Relaxed structures from a DFT study of an O vacancy in amorphous Ga-Zn oxide (Ga:Zn = 5:1)

They can include metastable forms and reference structures, such as a clean host or a free molecule. Learned potentials proposed many of the starting structures, and made any amorphous part.

A periodic cell (Ga60O101Zn12), relaxed in r2SCAN:
173
Lattice="12.7802 0 0 0 12.7802 0 0 0 12.7802" pbc="T T T"
O 2.886 11.49 0.003
O 9.973 12.525 0.092
O 0.754 2.713 0.229
Ga 9.227 10.768 0.234
O 3.165 1.579 0.425
O 0.179 9.953 0.417
Ga 0.541 8.137 0.496
Ga 4.926 8.726 0.508
O 5.722 12.549 0.523
O 10.989 4.561 0.561
Zn 8.177 7.418 0.572
O 2.632 4.996 0.723
Ga 1.154 11.417 0.715
Ga 11.807 2.892 0.839
O 6.775 4.008 0.886
O 9.441 9.07 0.908
Ga 3.934 12.757 0.908
O 4.543 7.02 1.024
O 8.487 1.594 1.132
Ga 5.764 5.554 1.263
Zn 2.35 3.196 1.406
O 2.092 7.975 1.424
O 12.023 7.31 1.524
O 8.234 11.645 1.803
Ga 3.132 6.27 1.949
Ga 9.631 0.29 1.981
O 11.189 1.556 2.028
Ga 7.582 2.896 2.056
Ga 10.459 8.196 2.107
Ga 6.641 12.671 2.11
Ga 11.427 5.569 2.21
O 7.107 6.571 2.16
O 5.238 9.41 2.236
O 1.095 12.493 2.192
O 9.726 6.478 2.276
O 12.406 3.95 2.467
O 10.91 11.704 2.504
O 4.554 5.124 2.685
O 3.866 12.334 2.675
O 6.36 1.64 2.756
Ga 12.25 0.149 2.888
O 8.775 3.927 3.017
Ga 1.906 8.475 3.205
Zn 6.207 8.036 3.281
O 2.147 2.486 3.358
Ga 8.336 5.736 3.384
Ga 4.472 10.654 3.366
O 2.267 6.646 3.543
Zn 2.371 0.361 3.613
Zn 7.876 10.636 3.583
O 9.154 0.974 3.7
Zn 10.066 2.675 3.749
O 2.712 10.017 3.721
O 6.249 11.7 3.653
O 10.579 8.942 3.801
Ga 0.28 3.034 3.913
O 7.849 8.809 3.958
O 11.699 6.084 4.109
O 0.402 8.894 4.123
Ga 10.81 10.79 4.13
O 12.643 1.281 4.285
Ga 5.694 1.764 4.481
Ga 5.112 5.246 4.455
O 4.726 3.292 4.596
O 5.085 7.175 4.638
O 6.926 5.065 4.729
O 12.35 11.56 4.711
Ga 11.938 7.789 4.825
Ga 2.904 3.243 4.954
O 8.984 6.539 5.046
O 9.251 11.234 4.96
O 11.229 3.458 5.075
O 1.13 4.27 5.069
Zn 1.259 10.47 5.113
O 4.609 0.454 5.212
O 4.951 10.084 5.175
Ga 2.099 6.198 5.294
Ga 9.009 8.408 5.33
Ga 8.653 0.328 5.361
O 7.238 1.824 5.501
O 1.867 12.487 5.462
Ga 12.187 5.079 5.641
O 3.503 5.047 5.828
Ga 4.397 8.41 5.834
Ga 5.558 11.722 5.831
Ga 0.011 0.225 5.91
O 2.63 7.885 5.995
O 0.441 6.7 6.051
Ga 7.924 5.618 6.215
O 10.757 8.278 6.22
O 7.294 12.121 6.333
O 9.932 1.06 6.502
O 2.872 2.221 6.5
Ga 3.234 0.336 6.629
O 12.747 1.892 6.847
Ga 11.047 2.75 6.839
O 8.133 9.069 6.895
Ga 7.207 2.813 7.004
O 0.712 9.783 6.975
O 8.548 4.12 7.075
Ga 1.267 8.055 7.333
O 11.726 4.56 7.376
Ga 8.002 10.852 7.436
O 4.466 11.913 7.387
O 11.871 12.202 7.397
O 5.69 3.828 7.514
Ga 3.857 4.293 7.554
O 7.134 6.57 7.594
O 4.904 8.277 7.562
Ga 1.407 2.158 7.942
Ga 10.958 8.045 8.042
O 2.04 0.392 8.143
Ga 6.693 8.436 8.107
Ga 10.379 0.306 8.233
Ga 12.48 10.698 8.21
O 2.287 3.789 8.363
O 12.645 7.362 8.519
O 6.52 10.375 8.451
O 7.717 2.111 8.6
O 10.429 2.333 8.568
Ga 6.24 5.316 8.642
O 9.185 11.625 8.634
O 4.437 5.65 8.732
O 10.155 6.601 8.829
O 2.364 7.922 8.836
O 11.035 9.668 8.88
Ga 11.711 5.523 8.998
Zn 8.944 3.71 9.092
Ga 5.082 11.399 9.127
Ga 4.139 7.446 9.214
O 0.451 2.545 9.712
Ga 2.073 12.168 9.702
O 5.89 7.887 9.828
O 8.37 8.735 9.795
O 0.58 11.062 9.804
O 5.395 0.267 9.94
O 7.481 4.988 9.927
O 3.389 10.887 9.924
O 11.167 0.448 9.984
Ga 6.741 1.481 9.953
Ga 9.517 10.29 10.004
Ga 1.58 3.961 10.091
O 0.515 5.434 10.095
Zn 8.661 6.777 10.072
Ga 11.436 2.39 10.158
O 10.721 4.326 10.217
Ga 1.366 7.104 10.186
O 2.481 0.867 10.745
O 5.799 2.74 10.922
O 3.095 6.75 10.901
O 5.639 10.591 10.947
Ga 6.877 9.158 10.954
O 7.96 0.704 11.1
Zn 4.056 1.982 11.117
O 3.03 3.725 11.122
Zn 12.567 9.823 11.123
O 0.397 8.015 11.439
O 10.807 10.626 11.366
O 8.19 10.649 11.486
Ga 3.887 10.221 11.65
Ga 11.34 12.449 11.615
O 8.586 3.433 11.675
Ga 6.791 4.107 11.678
Zn 6.718 12.081 11.657
Ga 9.898 4.774 11.9
Ga 3.624 5.313 11.906
O 8.996 6.354 11.931
O 10.938 2.091 11.985
O 5.453 5.345 12.102
Ga 1.498 1.277 12.212
Ga 9.075 1.656 12.17
O 0.276 12.634 12.316
O 6.682 8.442 12.632

A periodic cell (Ga60O101Zn12), relaxed in HSE06:
173
Lattice="12.7802 0 0 0 12.7802 0 0 0 12.7802" pbc="T T T"
O 2.88 11.493 -0.001
O 9.981 12.514 0.104
O 0.75 2.695 0.238
Ga 9.207 10.778 0.249
O 3.165 1.569 0.42
O 0.193 9.947 0.405
Ga 0.534 8.132 0.491
Ga 4.928 8.72 0.509
O 5.716 12.552 0.529
O 10.999 4.565 0.556
Zn 8.182 7.429 0.558
O 2.642 4.992 0.73
Ga 1.151 11.416 0.706
Ga 11.805 2.896 0.838
O 6.756 3.998 0.893
O 9.443 9.081 0.918
Ga 3.93 12.747 0.911
O 4.537 7.014 1.013
O 8.502 1.606 1.137
Ga 5.762 5.553 1.266
Zn 2.344 3.19 1.402
O 2.073 7.957 1.43
O 12.014 7.313 1.519
O 8.231 11.659 1.809
Ga 3.134 6.27 1.95
Ga 9.629 0.299 1.987
O 11.192 1.558 2.019
Ga 7.574 2.892 2.053
Ga 10.455 8.196 2.112
Ga 6.63 12.664 2.115
Ga 11.428 5.572 2.208
O 7.11 6.569 2.153
O 5.226 9.395 2.241
O 1.083 12.483 2.185
O 9.73 6.478 2.284
O 12.392 3.948 2.473
O 10.909 11.72 2.519
O 4.558 5.136 2.687
O 3.853 12.315 2.672
O 6.371 1.631 2.768
Ga 12.246 0.165 2.873
O 8.756 3.929 3.019
Ga 1.899 8.465 3.204
Zn 6.213 8.034 3.288
O 2.143 2.486 3.359
Ga 8.332 5.737 3.38
Ga 4.463 10.64 3.366
O 2.283 6.648 3.548
Zn 2.358 0.349 3.609
Zn 7.877 10.647 3.599
O 6.235 11.685 3.643
O 9.157 0.982 3.71
O 2.708 9.998 3.724
Zn 10.048 2.691 3.763
O 10.586 8.948 3.797
Ga 0.279 3.028 3.909
O 7.85 8.817 3.967
O 11.695 6.078 4.112
O 0.401 8.873 4.128
Ga 10.817 10.792 4.131
O 12.648 1.274 4.279
Ga 5.695 1.769 4.487
Ga 5.107 5.248 4.452
O 4.72 3.292 4.586
O 5.087 7.175 4.648
O 6.917 5.071 4.726
O 12.351 11.548 4.727
Ga 11.93 7.78 4.825
Ga 2.902 3.237 4.952
O 8.964 6.541 5.042
O 9.261 11.243 4.953
O 11.235 3.448 5.083
O 1.128 4.264 5.061
Zn 1.252 10.455 5.114
O 4.614 0.454 5.208
O 4.936 10.088 5.179
Ga 2.1 6.198 5.292
Ga 9.001 8.403 5.337
Ga 8.662 0.327 5.367
O 7.227 1.816 5.522
O 1.868 12.48 5.464
Ga 12.195 5.071 5.637
O 3.496 5.04 5.827
Ga 4.392 8.41 5.832
Ga 5.555 11.723 5.828
Ga 0.018 0.216 5.906
O 0.445 6.69 6.046
O 2.632 7.872 6.006
Ga 7.907 5.622 6.209
O 10.747 8.264 6.215
O 7.298 12.101 6.316
O 9.934 1.053 6.513
O 2.865 2.209 6.485
Ga 3.235 0.333 6.622
O 12.758 1.881 6.843
Ga 11.07 2.741 6.844
O 8.13 9.071 6.897
Ga 7.2 2.819 7.012
O 0.712 9.772 6.981
O 8.526 4.132 7.074
Ga 1.268 8.048 7.335
O 11.729 4.558 7.37
Ga 8 10.851 7.441
O 4.476 11.927 7.386
O 11.884 12.204 7.405
O 5.687 3.836 7.518
Ga 3.863 4.311 7.554
O 7.127 6.573 7.589
O 4.9 8.278 7.556
Ga 1.418 2.15 7.935
Ga 10.966 8.046 8.035
O 2.056 0.395 8.144
Ga 6.683 8.439 8.099
Ga 10.389 0.299 8.235
Ga 12.486 10.695 8.21
O 2.312 3.766 8.364
O 6.516 10.372 8.441
O 12.645 7.357 8.505
O 7.708 2.132 8.611
O 10.436 2.333 8.564
Ga 6.247 5.321 8.642
O 9.191 11.618 8.631
O 4.445 5.658 8.727
O 10.168 6.606 8.829
O 2.364 7.914 8.837
O 11.038 9.666 8.867
Ga 11.715 5.524 8.988
Zn 8.947 3.722 9.078
Ga 5.089 11.402 9.122
Ga 4.142 7.448 9.206
O 0.448 2.554 9.699
Ga 2.08 12.174 9.7
O 5.89 7.897 9.816
O 8.374 8.746 9.808
O 0.596 11.058 9.794
O 5.439 0.247 9.946
O 7.478 4.992 9.93
O 3.399 10.901 9.926
O 11.16 0.456 9.989
Ga 6.747 1.491 9.964
Ga 9.52 10.291 10.006
Ga 1.582 3.96 10.076
O 0.525 5.435 10.073
Zn 8.679 6.789 10.074
Ga 11.437 2.393 10.153
O 10.722 4.329 10.213
Ga 1.376 7.099 10.191
O 2.475 0.874 10.745
O 5.795 2.737 10.932
O 3.101 6.75 10.897
Ga 6.875 9.163 10.95
O 5.643 10.587 10.941
O 7.964 0.725 11.115
O 3.015 3.745 11.128
Zn 12.573 9.822 11.116
Zn 4.039 2.016 11.155
O 10.816 10.631 11.346
O 0.404 8.009 11.437
O 8.193 10.658 11.493
Ga 3.895 10.23 11.647
Zn 6.709 12.092 11.644
Ga 11.33 12.445 11.615
O 8.583 3.454 11.696
Ga 6.785 4.106 11.683
Ga 9.907 4.78 11.898
Ga 3.623 5.324 11.914
O 9.021 6.364 11.928
O 10.931 2.104 11.98
O 5.45 5.337 12.11
Ga 1.494 1.266 12.213
Ga 9.075 1.679 12.176
O 0.27 12.631 12.311
O 6.679 8.441 12.622
